Relaxed structures from a DFT study of the gas-phase reaction MoO2Br2 + cyclo[OSiH2OSiH2OSiH2OSiH2] → MoO2(OSiH2OSiH2OSiH2OSiH2Br)Br; second reactant: a molecular model of a siloxane ring of four Si, surface modeled: silica

They can include metastable forms and fragments. Learned potentials proposed many of the starting structures.

The reactants' complex (2 Br, 8 H, 1 Mo, 6 O and 4 Si atoms, singlet), relaxed in ωB97X-D3(BJ):
21
pbc="F F F"
Mo -0.762 -1.495 -2.029
Br -2.341 -0.178 -3.243
Br -0.577 -3.562 -3.191
O 0.757 -0.826 -1.981
O -1.246 -1.847 -0.48
O 1.279 -0.954 1.059
Si 0.137 -1.04 2.226
H -0.427 -2.403 2.227
H 0.749 -0.706 3.533
O -1.037 0.068 1.963
Si -1.868 0.838 0.796
H -2.218 2.183 1.305
H -3.068 0.077 0.398
O -0.931 1.018 -0.55
Si 0.369 1.976 -0.883
H 0.071 3.348 -0.415
H 0.585 1.934 -2.343
O 1.679 1.451 -0.075
Si 2.4 0.111 0.526
H 3.233 0.554 1.669
H 3.215 -0.55 -0.511
